Relaxed surfaces of Mn6GaSiC2 (Fm-3m)

Miller indices refer to the conventional cell with roughly a = 7.7 Å. A slab's termination, or an adsorbate's site, needn't be the most stable one. Unless it was free, the lattice is the bulk crystal's, which may come from another functional.

A (100) slab (8 C, 4 Ga, 24 Mn and 4 Si atoms, net moment 1.1 μB), relaxed in r2SCAN with the first 20 atoms held:
40
Lattice="5.5819 0 0 0 5.5819 0 0 0 27.9845" pbc="T T F"
C 2.791 0 11.052
Mn 1.4 1.391 11.052
Mn 4.182 1.391 11.052
C 0 2.791 11.052
Mn 1.4 4.191 11.052
Mn 4.182 4.191 11.052
Si 0 0 13.008
Mn 2.791 0 12.997
Mn 0 2.791 13.02
Ga 2.791 2.791 13.008
C 2.791 0 14.965
Mn 1.391 1.4 14.965
Mn 4.191 1.4 14.965
C 0 2.791 14.965
Mn 1.391 4.182 14.965
Mn 4.191 4.182 14.965
Ga 0 0 16.921
Mn 2.791 0 16.932
Mn 0 2.791 16.909
Si 2.791 2.791 16.921
C 0 2.791 7.013
C 2.791 0 7.051
Mn 1.409 1.423 7.294
Mn 4.173 1.423 7.294
Mn 1.409 4.159 7.294
Mn 4.173 4.159 7.294
Ga 0 0 9.085
Mn 2.791 0 9.103
Mn 0 2.791 9.113
Si 2.791 2.791 9.073
C 2.791 0 18.893
Mn 1.401 1.399 18.865
Mn 4.18 1.399 18.865
C 0 2.791 18.9
Mn 1.401 4.183 18.865
Mn 4.18 4.183 18.865
Si 0 0 20.61
Ga 2.791 2.791 20.781
Mn 2.791 0 20.929
Mn 0 2.791 20.939

A (110) slab (8 C, 4 Ga, 24 Mn and 4 Si atoms), relaxed in r2SCAN with the first 16 atoms held:
40
Lattice="5.5819 0 0 0 7.8246 0 0 0 25.4537" pbc="T T F"
Ga 0 0 11.331
C 2.791 1.956 11.331
Si 0 3.912 11.331
Mn 2.791 3.924 11.331
C 2.791 5.868 11.331
Mn 2.791 7.813 11.331
Mn 1.391 1.956 12.732
Mn 4.191 1.956 12.732
Mn 1.4 5.868 12.722
Mn 4.182 5.868 12.722
Mn 0 0.011 14.122
Si 2.791 0 14.122
C 0 1.956 14.122
Mn 0 3.901 14.122
Ga 2.791 3.912 14.122
C 0 5.868 14.122
Mn 1.652 5.985 7.358
Mn 1.666 1.881 7.548
C 5.525 1.957 8.4
C 0.004 5.868 8.455
Mn 5.486 0.001 8.589
Ga 2.727 3.919 8.586
Mn 5.539 3.909 8.62
Si 2.669 0.006 8.771
Mn 4.015 1.947 9.714
Mn 4.052 5.875 9.759
Mn 1.185 1.979 10.133
Mn 1.274 5.865 10.055
Mn 3.976 5.891 15.321
Mn 4.065 1.953 15.399
Mn 1.261 1.963 15.695
Mn 1.224 5.86 15.739
Si 5.46 3.918 16.682
Mn 2.748 7.822 16.834
Ga 5.518 0.007 16.868
Mn 2.695 3.913 16.864
C 2.795 1.955 16.999
C 2.734 5.87 17.054
Mn 4.457 5.793 17.906
Mn 4.442 2.073 18.096
